Relaxed structures: Ia-3 Pr2O3(100) on Fm-3m NaF(100)

1 cell of Pr2O3(100) on 13 of NaF(100), with [010] along [015]; the film is strained by +3.3% and +3.3% in the plane and −4.7% along its normal. The learned potential PET-MAD placed the film on the substrate, for up to three pairs of terminations. DFT then relaxed up to 6 Å on each side of the interface, with the rest of the substrate held and the rest of the film rigid, and the same atoms of each slab alone.

The interface (104 F, 104 Na, 96 O and 64 Pr atoms), relaxed in r2SCAN+rVV10:
368
Lattice="-9.6432 -6.4288 0 6.4288 -9.6432 0 0 0 53.76" pbc="T T F"
F -3.212 -12.859 7.137
F 0.002 -12.859 7.137
F -6.427 -9.645 7.137
F -3.212 -9.645 7.137
F 0.002 -9.645 7.137
F 3.217 -9.645 7.137
F -6.427 -6.431 7.137
F -3.212 -6.431 7.137
F 0.002 -6.431 7.137
F 3.217 -6.431 7.137
F -3.212 -3.216 7.137
F 0.002 -3.216 7.137
F 0.002 -0.002 7.137
Na -1.607 -14.467 7.173
Na -4.821 -11.253 7.173
Na -1.607 -11.253 7.173
Na 1.608 -11.253 7.173
Na -8.035 -8.039 7.173
Na -4.821 -8.039 7.173
Na -1.607 -8.039 7.173
Na 1.608 -8.039 7.173
Na 4.822 -8.039 7.173
Na -4.821 -4.824 7.173
Na -1.607 -4.824 7.173
Na 1.608 -4.824 7.173
Na -1.607 -1.61 7.173
Na -3.209 -12.855 9.448
Na 0.006 -12.855 9.448
Na -6.423 -9.64 9.448
Na -3.209 -9.64 9.448
Na 0.006 -9.64 9.448
Na 3.22 -9.64 9.448
Na -9.637 -6.426 9.448
Na -6.423 -6.426 9.448
Na -3.209 -6.426 9.448
Na 0.006 -6.426 9.448
Na 3.22 -6.426 9.448
Na -3.209 -3.211 9.448
Na 0.006 -3.212 9.448
F -1.6 -14.461 9.454
F -4.814 -11.247 9.454
F -1.6 -11.247 9.454
F 1.615 -11.247 9.454
F -8.028 -8.032 9.454
F -4.814 -8.032 9.454
F -1.6 -8.032 9.454
F 1.615 -8.032 9.454
F 4.829 -8.032 9.454
F -4.814 -4.818 9.454
F -1.6 -4.818 9.454
F 1.615 -4.818 9.454
F -1.6 -1.603 9.454
Na -1.607 -14.465 11.742
F -3.214 -12.857 11.742
F 0 -12.857 11.742
Na -4.822 -11.25 11.742
Na -1.607 -11.25 11.742
Na 1.607 -11.25 11.742
F -6.429 -9.643 11.742
F -3.214 -9.643 11.742
F 0 -9.643 11.742
F 3.214 -9.643 11.742
Na -8.036 -8.036 11.742
Na -4.822 -8.036 11.742
Na -1.607 -8.036 11.742
Na 1.607 -8.036 11.742
Na 4.822 -8.036 11.742
F -6.429 -6.429 11.742
F -3.214 -6.429 11.742
F 0 -6.429 11.742
F 3.214 -6.429 11.742
Na -4.822 -4.822 11.742
Na -1.607 -4.822 11.742
Na 1.607 -4.822 11.742
F -3.214 -3.214 11.742
F 0 -3.214 11.742
Na -1.607 -1.607 11.742
F 0 0 11.742
F -1.607 -14.465 14.015
Na -3.214 -12.857 14.015
Na 0 -12.857 14.015
F -4.822 -11.25 14.015
F -1.607 -11.25 14.015
F 1.607 -11.25 14.015
Na -6.429 -9.643 14.015
Na -3.214 -9.643 14.015
Na 0 -9.643 14.015
Na 3.214 -9.643 14.015
F -8.036 -8.036 14.015
F -4.822 -8.036 14.015
F -1.607 -8.036 14.015
F 1.607 -8.036 14.015
F 4.822 -8.036 14.015
Na -6.429 -6.429 14.015
Na -3.214 -6.429 14.015
Na 0 -6.429 14.015
Na 3.214 -6.429 14.015
F -4.822 -4.822 14.015
F -1.607 -4.822 14.015
F 1.607 -4.822 14.015
Na -3.214 -3.214 14.015
Na 0 -3.214 14.015
F -1.607 -1.607 14.015
Na 0 0 14.015
Na -1.607 -14.465 16.288
F -3.214 -12.857 16.288
F 0 -12.857 16.288
Na -4.822 -11.25 16.288
Na -1.607 -11.25 16.288
Na 1.607 -11.25 16.288
F -6.429 -9.643 16.288
F -3.214 -9.643 16.288
F 0 -9.643 16.288
F 3.214 -9.643 16.288
Na -8.036 -8.036 16.288
Na -4.822 -8.036 16.288
Na -1.607 -8.036 16.288
Na 1.607 -8.036 16.288
Na 4.822 -8.036 16.288
F -6.429 -6.429 16.288
F -3.214 -6.429 16.288
F 0 -6.429 16.288
F 3.214 -6.429 16.288
Na -4.822 -4.822 16.288
Na -1.607 -4.822 16.288
Na 1.607 -4.822 16.288
F -3.214 -3.214 16.288
F 0 -3.214 16.288
Na -1.607 -1.607 16.288
F 0 0 16.288
Na -3.236 -3.208 18.544
Na 0.003 -3.186 18.516
F -1.646 -1.582 18.512
F -1.649 -14.429 18.595
Na -0.03 -12.851 18.59
Na -3.246 -12.821 18.617
F -4.833 -11.202 18.637
F -1.629 -11.223 18.625
F 1.581 -11.232 18.595
Na -6.434 -9.592 18.642
Na -3.235 -9.607 18.634
Na -0.016 -9.62 18.622
Na 3.179 -9.616 18.553
Na 6.418 -9.626 18.557
F -8.044 -8.005 18.585
F -4.824 -8.002 18.626
F -1.609 -8.004 18.619
F 1.595 -8.018 18.604
F 4.797 -8.014 18.561
Na -6.451 -6.401 18.584
Na -3.229 -6.416 18.598
Na 0.018 -6.4 18.591
Na 3.206 -6.385 18.593
F -4.83 -4.806 18.568
F -1.613 -4.821 18.564
F 1.613 -4.783 18.594
F -0.051 -3.137 20.694
Na -1.708 -1.56 20.712
F 6.304 -9.638 20.804
Na 4.777 -8.008 20.805
F -6.455 -6.333 20.817
Na -1.618 -4.786 20.826
F -3.22 -3.207 20.784
F -0.041 -12.859 20.875
Na 1.58 -11.255 20.901
Na -1.657 -11.221 20.931
F 3.191 -9.617 20.871
Na -1.592 -7.961 20.92
Na 1.635 -7.984 20.941
F 3.216 -6.385 20.851
F 0.037 -6.35 20.897
Na -4.83 -4.794 20.85
Na 1.644 -4.724 20.935
Na -1.705 -14.501 20.953
F -3.31 -12.826 20.971
Na -4.894 -11.156 21.048
F -3.224 -9.553 20.962
F -0.018 -9.595 20.964
F -6.478 -9.512 21.025
Na -8.074 -7.881 20.967
Na -4.876 -7.907 21.02
F -3.201 -6.341 20.974
Na -0.457 -2.923 22.711
Na -0.007 -13.057 23.036
Na 3.3 -9.699 23.067
Na 0.344 -6.327 23.1
F -1.777 -14.26 23.225
Na -3.66 -12.993 23.206
F -1.67 -11.204 23.245
F 1.365 -11.218 23.168
Na -3.201 -9.378 23.222
F -1.483 -7.812 23.223
Na -0.013 -9.499 23.346
F 1.712 -8.104 23.331
F -4.773 -7.859 23.317
Na -3.082 -6.157 23.273
F 1.273 -4.331 23.255
F -4.715 -11.003 23.402
Na -6.6 -9.354 23.373
F -8.518 -8.005 23.475
F -1.311 -4.824 23.528
F -2.151 -1.918 23.545
F -4.709 -4.603 23.846
F 5.034 -8.489 23.898
Pr -8.884 -6.13 25.009
Pr 2.446 -12.216 25.077
Na -5.021 -6.579 25.116
Na 3.143 -8.153 25.164
Na -1.132 -7.268 25.432
Pr 0.031 -3.609 25.398
Na -5.489 -11.067 25.481
Pr -1.683 -11.543 25.581
O -0.945 -9.418 26.055
O 2.218 -3.671 26.147
O -2.415 -13.748 26.157
O 2.773 -10.212 26.163
O -6.924 -6.372 26.185
O -3.159 -6.932 26.335
O -2.239 -3.303 26.255
O 0.406 -12.188 26.415
O 3.6 -6.54 26.477
O 0.148 -1.456 26.489
O -0.226 -5.49 26.636
O -3.531 -10.966 26.739
Pr 0.814 -9.877 27.619
Pr -7.275 -8.3 27.644
Pr -2.957 -8.845 27.661
Pr 1.902 -5.668 27.713
Pr -2.403 -5.181 27.715
Pr -6.779 -4.54 27.677
Pr -1.931 -1.288 27.709
Pr -4.135 -13.089 27.756
O 5.258 -8.875 28.731
O -5.145 -8.77 28.691
O 1.136 -7.779 28.689
O -4.576 -4.585 28.691
O -1.159 -9.811 29.035
O -2 -13.218 29.067
O 1.719 -3.68 29.093
O -1.762 -3.194 29.108
O 2.597 -10.492 29.212
O -7.081 -6.374 29.24
O -2.609 -7.027 29.313
O 3.736 -6.115 29.379
Pr 3.18 -8.312 30.072
Pr -4.855 -6.688 30.071
Pr -2.636 -15.241 30.391
Pr -5.847 -10.379 30.397
Pr -0.606 -7.792 30.382
Pr -3.851 -2.981 30.377
Pr -1.626 -11.502 30.7
Pr -0.019 -3.468 30.733
O 0.596 -11.813 31.515
O -3.852 -11.199 31.517
O -0.581 -5.64 31.521
O 0.542 -1.291 31.517
O 4.934 -8.566 31.697
O -5.255 -8.402 31.704
O 1.455 -8.013 31.699
O -4.425 -4.961 31.706
O -1.928 -13.611 32.035
O -1.322 -9.392 32.035
O -2.084 -2.93 32.046
O 2.046 -4.002 32.051
Pr 0.212 -13.728 33.061
Pr -4.034 -13.112 33.074
Pr 5.033 -10.513 33.078
Pr 0.784 -9.897 33.072
Pr -3.464 -9.279 33.062
Pr -7.252 -8.285 33.069
Pr 1.356 -6.064 33.082
Pr -2.43 -5.071 33.074
O 2.892 -10.405 34.107
O -2.776 -7.216 34.093
O 3.5 -6.178 34.107
O -6.908 -6.141 34.098
O 0.118 -11.781 34.447
O -3.367 -11.221 34.445
O -0.437 -5.193 34.438
O 0.395 -1.746 34.435
O -5.406 -8.857 34.621
O 5.42 -8.598 34.63
O 0.97 -7.979 34.63
O -4.279 -4.506 34.624
Pr 3.195 -8.289 35.44
Pr -4.843 -6.681 35.409
Pr -5.453 -10.939 35.749
Pr -1.016 -7.245 35.738
Pr -8.669 -6.119 35.739
Pr 2.199 -12.068 35.751
Pr -0.019 -3.466 36.044
Pr -1.626 -11.504 36.077
O -2.188 -13.676 36.865
O -1.066 -9.327 36.862
O 2.203 -3.777 36.859
O -2.244 -3.163 36.862
O 2.781 -10.009 37.049
O -3.102 -6.959 37.042
O -6.581 -6.406 37.043
O 3.611 -6.568 37.05
O 0.439 -12.038 37.396
O -3.692 -10.966 37.391
O -0.321 -5.575 37.38
O 0.285 -1.356 37.38
Pr -4.038 -13.107 38.418
Pr 0.784 -9.892 38.413
Pr -3.003 -8.906 38.423
Pr -7.252 -8.29 38.417
Pr 1.819 -5.692 38.405
Pr -2.427 -5.076 38.418
Pr -6.68 -4.456 38.426
Pr -1.857 -1.243 38.407
O 5.26 -8.823 39.438
O 1.128 -7.748 39.442
O -5.144 -8.798 39.451
O -4.536 -4.57 39.452
O -2.044 -13.229 39.783
O -1.212 -9.781 39.779
O 1.725 -3.745 39.791
O -1.76 -3.185 39.789
O 2.63 -10.464 39.965
O -2.616 -6.991 39.974
O -7.066 -6.372 39.974
O 3.757 -6.113 39.969
Pr 3.193 -8.288 40.753
Pr -4.841 -6.682 40.785
Pr -2.623 -15.281 41.083
Pr -5.837 -10.461 41.096
Pr -0.633 -7.726 41.084
Pr -3.846 -2.903 41.093
Pr -1.632 -11.53 41.403
Pr -0.043 -3.469 41.431
O 0.583 -11.833 42.107
O 0.528 -1.307 42.119
O -3.856 -11.258 42.322
O -0.643 -5.616 42.338
O -5.191 -8.455 42.437
O 4.97 -8.477 42.407
O 1.437 -7.918 42.432
O -4.311 -4.968 42.414
O -1.924 -13.672 42.747
O -1.425 -9.311 42.734
O 2.065 -4.132 42.746
O -2.123 -2.906 42.758
Pr -3.528 -9.348 43.796
Pr 1.241 -6.062 43.821
Pr 0.239 -13.686 43.896
Pr -3.894 -13.219 43.892
Pr 0.688 -10.062 43.857
Pr -7.44 -8.318 43.868
Pr -2.474 -4.903 43.913
Pr -1.314 -0.906 43.909
O 2.899 -10.149 44.803
O -6.675 -6.243 44.799
O -0.246 -11.749 44.873
O 0.276 -2.123 44.871
O -3.791 -11.2 45.327
O -2.952 -7.487 45.32
O 3.185 -6.228 45.329
O -0.583 -5.602 45.346
O 5.184 -8.488 45.4
O -4.269 -4.769 45.396
O -5.664 -8.964 45.547
O 0.781 -8.172 45.542
Pr -5.053 -6.65 46.146
Pr 3.146 -8.495 46.153
Pr -5.53 -10.948 46.443
Pr -1.017 -7.317 46.439

The strained slab of Ia-3 Pr2O3(100) alone (96 O and 64 Pr atoms), relaxed in r2SCAN+rVV10:
160
Lattice="-9.6432 -6.4288 0 6.4288 -9.6432 0 0 0 34.56" pbc="T T F"
Pr 2.102 -12.005 6.722
Pr -8.852 -6.019 6.721
Pr -1.903 -11.32 7.072
Pr -0.12 -3.548 7.069
O -2.535 -13.651 7.544
O -2.513 -3.232 7.551
O 2.59 -10.23 7.729
O -1.103 -9.371 7.665
O -7.029 -6.25 7.735
O 1.985 -3.555 7.669
O 0.188 -12.136 7.847
O -0.071 -1.304 7.844
O -3.481 -6.788 8.084
O 3.448 -6.746 8.084
O -3.5 -10.911 8.432
O -0.357 -5.179 8.43
Pr -4.299 -13.004 9.213
Pr 0.698 -9.548 9.163
Pr -2.993 -8.672 9.183
Pr -7.133 -8.256 9.173
Pr 1.903 -5.565 9.185
Pr -2.594 -5.109 9.22
Pr -0.387 -14.058 9.272
Pr 4.365 -10.747 9.272
O 5.225 -8.797 10.272
O -5.167 -8.691 10.284
O 1.051 -7.569 10.28
O -4.691 -4.367 10.278
O -2.023 -13.129 10.599
O -1.154 -9.641 10.621
O 1.714 -3.5 10.631
O -1.836 -2.965 10.607
O 2.504 -10.3 10.735
O -7.124 -6.299 10.743
O -2.68 -6.87 10.904
O 3.691 -5.974 10.901
Pr 3.118 -8.148 11.625
Pr -4.903 -6.561 11.641
Pr -2.683 -15.11 11.925
Pr -3.909 -2.808 11.931
Pr -5.891 -10.266 11.956
Pr -0.676 -7.622 11.95
Pr -1.673 -11.355 12.243
Pr -0.066 -3.322 12.276
O 0.549 -11.667 13.057
O -3.899 -11.052 13.06
O -0.628 -5.494 13.064
O 0.495 -1.144 13.06
O 4.887 -8.42 13.24
O -5.302 -8.256 13.247
O 1.408 -7.867 13.242
O -4.472 -4.815 13.249
O -1.975 -13.464 13.578
O -1.369 -9.246 13.578
O 1.999 -3.856 13.594
O -2.131 -2.784 13.589
Pr 0.165 -13.581 14.604
Pr -4.081 -12.965 14.617
Pr 4.986 -10.367 14.621
Pr 0.737 -9.751 14.615
Pr -3.511 -9.132 14.605
Pr -7.3 -8.139 14.611
Pr 1.309 -5.917 14.625
Pr -2.477 -4.924 14.617
O 2.845 -10.259 15.65
O -2.823 -7.07 15.636
O -6.955 -5.995 15.64
O 3.453 -6.031 15.65
O 0.071 -11.635 15.989
O -3.414 -11.075 15.988
O -0.484 -5.046 15.981
O 0.348 -1.599 15.978
O -5.453 -8.711 16.164
O 5.373 -8.452 16.173
O 0.923 -7.833 16.173
O -4.326 -4.359 16.167
Pr 3.148 -8.143 16.983
Pr -4.889 -6.535 16.952
Pr 2.152 -11.922 17.294
Pr -5.5 -10.793 17.292
Pr -1.063 -7.099 17.281
Pr -8.716 -5.972 17.282
Pr -1.673 -11.358 17.62
Pr -0.066 -3.319 17.587
O -2.235 -13.53 18.408
O -1.113 -9.18 18.405
O 2.156 -3.631 18.402
O -2.291 -3.016 18.404
O 2.734 -9.863 18.592
O -3.148 -6.813 18.585
O 3.564 -6.422 18.593
O -6.628 -6.26 18.586
O 0.392 -11.892 18.939
O -3.739 -10.82 18.934
O -0.368 -5.428 18.922
O 0.238 -1.21 18.923
Pr 4.525 -10.74 19.95
Pr 1.772 -5.546 19.948
Pr -0.298 -13.953 19.969
Pr -4.085 -12.96 19.961
Pr 0.737 -9.746 19.956
Pr -3.05 -8.759 19.966
Pr -7.299 -8.143 19.96
Pr -2.474 -4.929 19.961
O -5.191 -8.652 20.994
O 5.213 -8.677 20.981
O 1.081 -7.602 20.985
O -4.583 -4.424 20.995
O -2.091 -13.082 21.326
O -1.259 -9.635 21.322
O 1.678 -3.599 21.334
O -1.807 -3.039 21.332
O 2.583 -10.318 21.508
O -2.663 -6.845 21.517
O -7.113 -6.226 21.517
O 3.71 -5.967 21.512
Pr 3.146 -8.142 22.296
Pr -4.888 -6.536 22.328
Pr -2.67 -15.135 22.626
Pr -5.883 -10.314 22.639
Pr -0.68 -7.58 22.627
Pr -3.893 -2.757 22.636
Pr -1.679 -11.383 22.946
Pr -0.09 -3.323 22.974
O 0.536 -11.687 23.65
O 0.481 -1.16 23.662
O -3.902 -11.111 23.865
O -0.69 -5.47 23.881
O -5.238 -8.308 23.98
O 4.923 -8.33 23.95
O 1.39 -7.772 23.975
O -4.358 -4.822 23.957
O -1.971 -13.526 24.29
O -1.472 -9.164 24.277
O 2.018 -3.986 24.289
O -2.17 -2.76 24.301
Pr -3.575 -9.201 25.339
Pr 0.192 -13.539 25.438
Pr -3.941 -13.073 25.435
Pr 0.641 -9.916 25.4
Pr -7.487 -8.172 25.411
Pr 1.194 -5.916 25.364
Pr 5.068 -10.403 25.452
Pr -2.521 -4.756 25.456
O 2.852 -10.003 26.346
O -6.721 -6.097 26.342
O -0.292 -11.603 26.416
O 0.229 -1.977 26.414
O -3.838 -11.053 26.87
O 5.137 -8.341 26.942
O -2.999 -7.341 26.863
O 3.138 -6.081 26.872
O -0.63 -5.455 26.89
O -4.316 -4.623 26.939
O -5.711 -8.818 27.09
O 0.734 -8.026 27.085
Pr 3.099 -8.348 27.695
Pr -5.1 -6.504 27.689
Pr -5.577 -10.802 27.986
Pr -1.064 -7.171 27.982

The interface (104 F, 104 Na, 96 O and 64 Pr atoms), relaxed in r2SCAN+rVV10:
368
Lattice="-9.6432 -6.4288 0 6.4288 -9.6432 0 0 0 56" pbc="T T F"
F -3.212 -12.859 7.349
F 0.002 -12.859 7.349
F -6.427 -9.645 7.349
F -3.212 -9.645 7.349
F 0.002 -9.645 7.349
F 3.217 -9.645 7.349
F -6.427 -6.431 7.349
F -3.212 -6.431 7.349
F 0.002 -6.431 7.349
F 3.217 -6.431 7.349
F -3.212 -3.216 7.349
F 0.002 -3.216 7.349
F 0.002 -0.002 7.349
Na -1.607 -14.467 7.385
Na -4.821 -11.253 7.385
Na -1.607 -11.253 7.385
Na 1.608 -11.253 7.385
Na -8.035 -8.039 7.385
Na -4.821 -8.039 7.385
Na -1.607 -8.039 7.385
Na 1.608 -8.039 7.385
Na 4.822 -8.039 7.385
Na -4.821 -4.824 7.385
Na -1.607 -4.824 7.385
Na 1.608 -4.824 7.385
Na -1.607 -1.61 7.385
F -1.6 -14.461 9.665
Na -3.209 -12.855 9.66
Na 0.006 -12.855 9.66
F -4.814 -11.247 9.665
F -1.6 -11.247 9.665
F 1.615 -11.247 9.665
Na -6.423 -9.64 9.66
Na -3.209 -9.64 9.66
Na 0.006 -9.64 9.66
Na 3.22 -9.64 9.66
F -8.028 -8.032 9.665
F -4.814 -8.032 9.665
F -1.6 -8.032 9.665
F 1.615 -8.032 9.665
F 4.829 -8.032 9.665
Na -9.637 -6.426 9.66
Na -6.423 -6.426 9.66
Na -3.209 -6.426 9.66
Na 0.006 -6.426 9.66
Na 3.22 -6.426 9.66
F -4.814 -4.818 9.665
F -1.6 -4.818 9.665
F 1.615 -4.818 9.665
Na -3.209 -3.211 9.66
Na 0.006 -3.212 9.66
F -1.6 -1.603 9.665
Na -1.607 -14.465 11.954
F -3.214 -12.857 11.954
F 0 -12.857 11.954
Na -4.822 -11.25 11.954
Na -1.607 -11.25 11.954
Na 1.607 -11.25 11.954
F -6.429 -9.643 11.954
F -3.214 -9.643 11.954
F 0 -9.643 11.954
F 3.214 -9.643 11.954
Na -8.036 -8.036 11.954
Na -4.822 -8.036 11.954
Na -1.607 -8.036 11.954
Na 1.607 -8.036 11.954
Na 4.822 -8.036 11.954
F -6.429 -6.429 11.954
F -3.214 -6.429 11.954
F 0 -6.429 11.954
F 3.214 -6.429 11.954
Na -4.822 -4.822 11.954
Na -1.607 -4.822 11.954
Na 1.607 -4.822 11.954
F -3.214 -3.214 11.954
F 0 -3.214 11.954
Na -1.607 -1.607 11.954
F 0 0 11.954
F -1.607 -14.465 14.227
Na -3.214 -12.857 14.227
Na 0 -12.857 14.227
F -4.822 -11.25 14.227
F -1.607 -11.25 14.227
F 1.607 -11.25 14.227
Na -6.429 -9.643 14.227
Na -3.214 -9.643 14.227
Na 0 -9.643 14.227
Na 3.214 -9.643 14.227
F -8.036 -8.036 14.227
F -4.822 -8.036 14.227
F -1.607 -8.036 14.227
F 1.607 -8.036 14.227
F 4.822 -8.036 14.227
Na -6.429 -6.429 14.227
Na -3.214 -6.429 14.227
Na 0 -6.429 14.227
Na 3.214 -6.429 14.227
F -4.822 -4.822 14.227
F -1.607 -4.822 14.227
F 1.607 -4.822 14.227
Na -3.214 -3.214 14.227
Na 0 -3.214 14.227
F -1.607 -1.607 14.227
Na 0 0 14.227
Na -1.607 -14.465 16.5
F -3.214 -12.857 16.5
F 0 -12.857 16.5
Na -4.822 -11.25 16.5
Na -1.607 -11.25 16.5
Na 1.607 -11.25 16.5
F -6.429 -9.643 16.5
F -3.214 -9.643 16.5
F 0 -9.643 16.5
F 3.214 -9.643 16.5
Na -8.036 -8.036 16.5
Na -4.822 -8.036 16.5
Na -1.607 -8.036 16.5
Na 1.607 -8.036 16.5
Na 4.822 -8.036 16.5
F -6.429 -6.429 16.5
F -3.214 -6.429 16.5
F 0 -6.429 16.5
F 3.214 -6.429 16.5
Na -4.822 -4.822 16.5
Na -1.607 -4.822 16.5
Na 1.607 -4.822 16.5
F -3.214 -3.214 16.5
F 0 -3.214 16.5
Na -1.607 -1.607 16.5
F 0 0 16.5
Na -6.416 -6.434 18.745
F -1.605 -14.454 18.762
Na -3.232 -12.862 18.788
Na 0.014 -12.84 18.783
F -4.827 -11.264 18.798
F -1.614 -11.261 18.797
F 1.611 -11.244 18.804
Na -6.421 -9.665 18.803
Na 3.217 -9.653 18.819
Na -3.215 -9.647 18.813
Na 0 -9.635 18.828
F -8.029 -8.056 18.78
F -4.821 -8.05 18.81
F -1.622 -8.044 18.846
F 1.614 -8.046 18.848
F 4.822 -8.048 18.815
Na -9.638 -6.434 18.76
Na -3.211 -6.428 18.811
Na 3.206 -6.449 18.824
F -4.826 -4.815 18.77
F -1.587 -4.83 18.813
F 1.602 -4.841 18.831
Na -3.208 -3.22 18.758
Na 0.011 -3.238 18.799
F -1.585 -1.619 18.77
Na -0.01 -6.461 18.864
Na -1.61 -14.401 20.992
Na -7.994 -8.098 21.037
F -6.431 -6.418 20.956
F -3.193 -3.207 20.975
Na -1.585 -1.695 21.019
F 0.025 -0.043 21.007
F -3.241 -12.898 21.103
F 0.017 -12.847 21.1
Na -4.84 -11.302 21.093
Na -1.629 -11.278 21.071
F -6.424 -9.668 21.12
F -3.244 -9.686 21.122
F 0.01 -9.655 21.104
F 3.31 -9.72 21.139
Na -4.801 -8.064 21.139
Na 4.81 -8.046 21.149
F 3.221 -6.466 21.142
F -3.276 -6.375 21.086
Na 1.588 -4.885 21.145
Na -4.798 -4.732 21.052
Na 1.668 -11.292 21.152
Na 1.644 -8.061 21.247
F -0.052 -6.471 21.223
Na -1.608 -4.771 21.151
F 0.039 -3.196 21.166
Na -1.684 -8.039 21.265
Na -6.51 -6.293 23.044
Na -9.421 -6.442 23.117
F -1.593 -14.438 23.276
F -4.855 -11.352 23.349
F -1.608 -11.325 23.303
Na 0.04 -9.857 23.278
Na -3.32 -6.055 23.28
Na 3.463 -9.937 23.399
Na -6.499 -9.821 23.412
F 1.566 -4.873 23.38
F -1.697 -4.636 23.415
Na -3.185 -12.886 23.532
Na 0.016 -12.835 23.46
F 1.708 -11.32 23.533
Na -3.299 -9.896 23.462
F 2.194 -8.246 23.482
F -7.905 -7.984 23.542
F -5.177 -8.006 23.536
F -2.53 -7.938 23.524
Na -0.13 -6.282 23.593
F -5.009 -4.855 23.605
Na 0.024 -3.244 23.624
F 5.095 -8.24 23.743
Na 3.256 -6.404 23.669
F -1.21 -1.438 23.955
O -0.218 -8.22 24.607
Na -3.337 -3.381 24.73
Pr -6.053 -7.46 25.745
Pr 1.562 -8.577 25.893
Pr 5.787 -9.648 26.048
Pr -2.003 -8.014 25.959
O 3.58 -9.497 26.639
O -6.544 -9.323 26.724
O -7.896 -6.574 26.663
O -2.687 -10.134 26.773
O 2.188 -6.694 26.836
O -1.584 -5.917 26.763
O -3.893 -3.417 26.935
O -4.246 -7.426 27.053
O -3.57 -14.234 27.362
O -0.764 -1.784 27.401
O -0.176 -8.536 27.477
Pr -4.589 -9.712 28.134
Pr -3.471 -5.331 28.133
Pr 3.428 -11.35 28.21
Pr 0.201 -6.266 28.232
Pr 3.942 -7.4 28.287
Pr 1.337 -2.24 28.257
Pr -1.501 -14.566 28.388
Pr -0.995 -10.522 28.355
O -4.941 -11.777 29.289
O 1.27 -10.735 29.293
O -5.719 -5.343 29.293
O 0.59 -4.182 29.336
O -1.249 -12.533 29.677
O -2.667 -9.716 29.674
O 4.084 -9.325 29.665
O -8.471 -6.706 29.666
O -1.748 -6.282 29.673
O -6.387 -9.052 29.772
O 2.072 -6.935 29.861
O -3.182 -3.527 29.856
Pr 1.033 -12.842 30.598
Pr 2.627 -4.786 30.65
Pr 2.015 -9.118 30.93
Pr -3.24 -11.758 30.974
Pr -6.356 -6.931 30.968
Pr -1.202 -4.282 30.976
Pr 5.839 -9.62 31.311
Pr -2.197 -8.01 31.278
O -3.244 -13.871 32.096
O 0.025 -8.322 32.093
O -4.422 -7.707 32.095
O -1.151 -2.148 32.099
O -5.28 -11.503 32.275
O 1.433 -11.113 32.284
O -5.826 -4.911 32.283
O 0.885 -4.522 32.277
O -2.499 -10.119 32.613
O 3.774 -9.082 32.624
O -8.168 -6.94 32.63
O -1.893 -5.901 32.614
Pr -1.394 -14.437 33.647
Pr -0.359 -10.236 33.639
Pr -4.035 -5.787 33.641
Pr 3.428 -11.222 33.652
Pr -4.605 -9.62 33.652
Pr 4.462 -7.021 33.656
Pr 0.213 -6.405 33.65
Pr 0.786 -2.572 33.66
O -1.05 -12.293 34.676
O -6.714 -9.115 34.686
O 2.321 -6.914 34.685
O -3.346 -3.725 34.671
O -3.39 -14.326 35.013
O -0.453 -8.29 35.025
O -3.938 -7.73 35.023
O -1.008 -1.701 35.016
O -4.794 -11.535 35.208
O 1.579 -10.658 35.203
O -5.977 -5.366 35.199
O 0.399 -4.488 35.208
Pr 1.015 -12.833 35.987
Pr 2.624 -4.798 36.019
Pr -2.811 -12.27 36.318
Pr 1.629 -8.576 36.329
Pr -6.023 -7.448 36.327
Pr -1.587 -3.753 36.316
Pr 5.839 -9.617 36.623
Pr -2.197 -8.013 36.656
O -2.759 -10.184 37.444
O 3.614 -9.314 37.44
O -8.011 -6.715 37.437
O -1.636 -5.835 37.44
O -0.723 -12.558 37.621
O -6.603 -9.506 37.629
O 2.21 -6.518 37.627
O -3.672 -3.467 37.62
O -3.5 -13.937 37.958
O -0.132 -8.547 37.974
O -4.262 -7.475 37.969
O -0.892 -2.083 37.958
Pr -1.394 -14.441 38.995
Pr 3.431 -11.227 38.996
Pr -0.822 -10.608 39.004
Pr -4.608 -9.615 38.996
Pr 4.001 -7.394 38.985
Pr 0.213 -6.401 38.991
Pr -3.574 -5.414 39.001
Pr 1.248 -2.2 38.983
O -4.954 -11.761 40.016
O 1.322 -10.722 40.03
O -5.715 -5.307 40.029
O 0.558 -4.257 40.02
O -2.615 -9.737 40.361
O 4.098 -9.337 40.368
O -8.489 -6.682 40.369
O -1.782 -6.29 40.358
O -6.457 -9.05 40.547
O 2.059 -6.973 40.543
O -1.208 -12.524 40.553
O -3.187 -3.499 40.552
Pr 2.623 -4.797 41.331
Pr 1.017 -12.834 41.363
Pr -3.194 -11.79 41.661
Pr 2.013 -9.055 41.672
Pr -6.407 -6.969 41.674
Pr -1.204 -4.234 41.662
Pr 5.828 -9.633 41.995
Pr -2.229 -8.01 42.048
O -3.263 -13.926 42.8
O -4.439 -7.728 42.757
O -5.84 -4.921 42.947
O -1.17 -2.145 42.903
O -5.232 -11.529 42.992
O 1.429 -11.109 42.985
O 0.852 -4.558 43.05
O 0.062 -8.305 43.062
O -2.41 -10.187 43.271
O -8.189 -6.999 43.335
O -1.863 -5.81 43.302
O 3.743 -9.094 43.362
Pr -1.346 -14.51 44.426
Pr -0.269 -10.364 44.391
Pr 4.551 -7.029 44.398
Pr 0.192 -6.316 44.382
Pr 0.755 -2.5 44.403
Pr 3.374 -11.165 44.512
Pr -4.448 -9.544 44.493
Pr -4.054 -5.867 44.551
O -6.775 -9.447 45.324
O 2.359 -6.516 45.316
O -3.27 -7.816 45.379
O -1.082 -12.275 45.467
O -3.315 -14.155 45.798
O 1.496 -10.83 45.837
O -5.957 -5.184 45.833
O -3.237 -3.809 45.863
O -1.042 -1.882 45.903
O -4.727 -11.449 46.136
O 0.258 -4.559 46.116
Pr 2.703 -4.767 46.616
Pr 0.802 -12.85 46.899
Pr -1.474 -3.573 47.083
Pr -2.745 -12.499 47.16
O -0.927 -12.693 48.288
